Relaxed crystal structures

FeAl5 (I4/mcm), relaxed in r2SCAN:
{"group": "I4/mcm", "cell": {"a": 6.279, "c": 9.54}, "sites": [["Fe", "4a", 0, 0, 0.25], ["Al", "4c", 0, 0, 0], ["Al", "16l", 0.1557, 0.6557, 0.148]]}

Fe2Al3 (Cm), no spin, relaxed in r2SCAN:
{"group": "Cm", "cell": {"a": 12.393, "b": 12.395, "c": 9.429, "beta": 131.1}, "sites": [["Al", "2a", 0, 0, 0], ["Al", "2a", 0.3594, 0, 0.0076], ["Al", "2a", 0.6833, 0, 0.009], ["Al", "4b", 0.1791, 0.1787, 0.0052], ["Al", "4b", 0.5168, 0.167, 0.0123], ["Al", "4b", 0.8478, 0.1663, 0.0093], ["Al", "2a", 0.2777, 0, 0.2021], ["Fe", "2a", 0.6206, 0, 0.2169], ["Fe", "2a", 0.9553, 0, 0.2149], ["Fe", "4b", 0.1218, 0.1591, 0.2215], ["Fe", "4b", 0.4495, 0.1638, 0.2195], ["Fe", "4b", 0.7847, 0.1662, 0.2153], ["Fe", "2a", 0.0944, 0, 0.8305], ["Fe", "2a", 0.4209, 0, 0.8158], ["Fe", "2a", 0.7404, 0, 0.797], ["Fe", "4b", 0.9147, 0.1683, 0.8082], ["Fe", "4b", 0.2499, 0.1657, 0.8119], ["Fe", "4b", 0.5784, 0.1659, 0.8025], ["Fe", "2a", 0.2148, 0, 0.3975], ["Al", "2a", 0.5551, 0, 0.4025], ["Al", "2a", 0.8705, 0, 0.3826], ["Al", "4b", 0.3779, 0.1743, 0.4032], ["Al", "4b", 0.7056, 0.1669, 0.3901], ["Al", "4b", 0.0383, 0.1662, 0.3898], ["Al", "2a", 0.8346, 0, 0.6372], ["Al", "2a", 0.1661, 0, 0.6335], ["Al", "2a", 0.4878, 0, 0.6331], ["Al", "4b", 0.9972, 0.1622, 0.6391], ["Al", "4b", 0.3257, 0.1618, 0.6335], ["Al", "4b", 0.6619, 0.1688, 0.6344]]}

FeAl2 (Cm), no spin, relaxed in r2SCAN:
{"group": "Cm", "cell": {"a": 12.587, "b": 12.597, "c": 9.511, "beta": 116.34}, "sites": [["Al", "2a", 0, 0, 0], ["Fe", "2a", 0.3279, 0, -0.0063], ["Fe", "2a", 0.6632, 0, 0.0011], ["Fe", "4b", 0.1599, 0.1654, -0.0097], ["Fe", "4b", 0.4968, 0.1665, -0.0006], ["Fe", "4b", 0.8344, 0.1642, 0.0026], ["Fe", "2a", -0.005, 0, 0.4909], ["Fe", "2a", 0.334, 0, 0.5134], ["Fe", "2a", 0.6604, 0, 0.4952], ["Fe", "4b", 0.1642, 0.1679, 0.5024], ["Fe", "4b", 0.4969, 0.1658, 0.5005], ["Fe", "4b", 0.8284, 0.1682, 0.4937], ["Al", "2a", 0.1203, 0, 0.3507], ["Al", "2a", 0.433, 0, 0.3413], ["Al", "2a", 0.7747, 0, 0.3461], ["Al", "4b", 0.2794, 0.1574, 0.3465], ["Al", "4b", 0.6101, 0.1658, 0.3462], ["Al", "4b", 0.9476, 0.1698, 0.3444], ["Al", "2a", 0.2138, 0, 0.6522], ["Al", "2a", 0.5464, 0, 0.6489], ["Al", "2a", 0.8805, 0, 0.6471], ["Al", "4b", 0.3805, 0.1664, 0.6496], ["Al", "4b", 0.7136, 0.1654, 0.6487], ["Al", "4b", 0.0465, 0.1661, 0.6502], ["Fe", "2a", 0.208, 0, 0.1692], ["Al", "2a", 0.5433, 0, 0.1503], ["Al", "2a", 0.8746, 0, 0.1596], ["Al", "4b", 0.0535, 0.1725, 0.1561], ["Al", "4b", 0.3761, 0.1634, 0.1475], ["Al", "4b", 0.7147, 0.1684, 0.1521], ["Al", "2a", 0.4455, 0, 0.8452], ["Al", "2a", 0.7725, 0, 0.8442], ["Al", "2a", 0.1196, 0, 0.8471], ["Al", "4b", 0.2789, 0.1685, 0.8444], ["Al", "4b", 0.6135, 0.1667, 0.8468], ["Al", "4b", 0.9436, 0.1736, 0.8412]]}
